Relaxed surfaces of Rh2Ge (Pnma)

Miller indices refer to the conventional cell with roughly a = 5.4 Å, b = 4.0 Å, c = 7.6 Å. A slab's termination, or an adsorbate's site, needn't be the most stable one. Unless it was free, the lattice is the bulk crystal's, which may come from another functional.

A (001) slab with Ge3 beyond the crystal's formula (Ge16Rh26), relaxed in r2SCAN:
42
Lattice="5.4947 0 0 0 8.0187 0 0 0 27.291" pbc="T T F"
Ge 0.922 7.016 7.29
Ge 1.644 3.007 7.535
Rh 3.806 7.016 7.602
Rh 1.838 0.908 8.476
Rh 1.838 5.106 8.476
Ge 4.266 1.077 8.725
Ge 4.266 4.937 8.725
Rh 0.095 3.007 9.428
Rh 0.109 7.016 9.623
Rh 2.889 3.007 10.144
Rh 2.89 7.016 10.22
Ge 1.557 1.004 10.951
Ge 1.557 5.01 10.951
Rh 4.585 1.042 11.216
Rh 4.585 4.972 11.216
Rh 0.89 3.007 12.264
Rh 0.879 7.016 12.287
Ge 3.931 7.016 12.524
Ge 3.919 3.007 12.564
Rh 2.58 0.997 13.295
Rh 2.58 5.017 13.295
Rh 5.327 0.997 13.996
Rh 5.327 5.017 13.996
Ge 1.171 3.007 14.727
Ge 1.184 7.016 14.767
Rh 3.637 3.007 15.027
Rh 3.627 7.016 15.004
Rh 1.837 1.042 16.075
Rh 1.837 4.972 16.075
Ge 4.304 1.004 16.34
Ge 4.304 5.01 16.34
Rh 0.141 3.007 17.147
Rh 0.143 7.016 17.071
Rh 2.856 7.016 17.668
Rh 2.842 3.007 17.863
Ge 1.519 1.077 18.566
Ge 1.519 4.937 18.566
Rh 4.585 0.908 18.815
Rh 4.585 5.106 18.815
Rh 1.058 7.016 19.689
Ge 4.391 3.007 19.756
Ge 3.67 7.016 20.001

A (001) slab with Ge2 beyond the crystal's formula (Ge8Rh12), relaxed in r2SCAN:
20
Lattice="4.0093 0 0 0 5.4947 0 0 0 27.291" pbc="T T F"
Ge 1.002 1.514 7.428
Rh 3.007 1.848 8.506
Ge 3.007 4.23 8.802
Rh 1.002 0.057 9.447
Rh 1.002 2.887 10.175
Ge 3.007 1.547 10.963
Rh 3.007 4.582 11.234
Rh 1.002 0.869 12.259
Ge 1.002 3.908 12.554
Rh 3.007 2.559 13.292
Rh 3.007 5.306 13.999
Ge 1.002 1.161 14.737
Rh 1.002 3.617 15.032
Rh 3.007 1.834 16.057
Ge 3.007 4.294 16.328
Rh 1.002 0.14 17.116
Rh 1.002 2.804 17.844
Ge 3.007 1.483 18.489
Rh 3.007 4.595 18.785
Ge 1.002 4.261 19.863

A (001) slab with Ge beyond the crystal's formula (Ge8Rh14), relaxed in r2SCAN:
22
Lattice="4.0093 0 0 0 5.4947 0 0 0 27.291" pbc="T T F"
Ge 3.007 1.543 7.303
Rh 3.007 4.563 7.552
Rh 1.002 0.923 8.489
Ge 1.002 3.934 8.72
Rh 3.007 2.603 9.534
Rh 3.007 5.367 10.218
Ge 1.002 1.183 10.956
Rh 1.002 3.631 11.211
Rh 3.007 1.849 12.29
Ge 3.007 4.31 12.529
Rh 1.002 0.149 13.295
Rh 1.002 2.896 13.996
Ge 3.007 1.562 14.762
Rh 3.007 4.597 15.001
Rh 1.002 0.884 16.08
Ge 1.002 3.931 16.335
Rh 3.007 2.619 17.073
Rh 3.007 5.35 17.757
Ge 1.002 1.186 18.571
Rh 1.002 3.67 18.802
Rh 3.007 1.815 19.739
Ge 3.007 4.291 19.988

A (001) slab with Ge beyond the crystal's formula (Ge14Rh26), relaxed in r2SCAN:
40
Lattice="5.4947 0 0 0 8.0187 0 0 0 27.291" pbc="T T F"
Ge 1.339 3.007 7.474
Rh 3.757 3.007 7.614
Rh 1.815 0.914 8.563
Rh 1.815 5.1 8.563
Ge 4.288 0.882 8.706
Ge 4.288 5.132 8.706
Rh 0.136 7.016 9.508
Rh 0.126 3.007 9.588
Rh 2.869 3.007 10.16
Rh 2.924 7.016 10.192
Ge 1.568 1.007 10.975
Ge 1.568 5.007 10.975
Rh 4.591 1.019 11.217
Rh 4.591 4.995 11.217
Rh 0.895 3.007 12.3
Rh 0.876 7.016 12.258
Ge 3.908 3.007 12.518
Ge 3.927 7.016 12.546
Rh 2.582 0.99 13.299
Rh 2.582 5.024 13.299
Rh 5.33 0.99 13.992
Rh 5.33 5.024 13.992
Ge 1.18 7.016 14.745
Ge 1.16 3.007 14.773
Rh 3.643 3.007 14.991
Rh 3.624 7.016 15.033
Rh 1.843 1.019 16.074
Rh 1.843 4.995 16.074
Ge 4.315 1.007 16.316
Ge 4.315 5.007 16.316
Rh 0.122 3.007 17.131
Rh 0.177 7.016 17.099
Rh 2.874 3.007 17.703
Rh 2.883 7.016 17.783
Ge 1.541 0.882 18.585
Ge 1.541 5.132 18.585
Rh 4.562 0.914 18.728
Rh 4.562 5.1 18.728
Rh 1.01 3.007 19.677
Ge 4.087 3.007 19.817
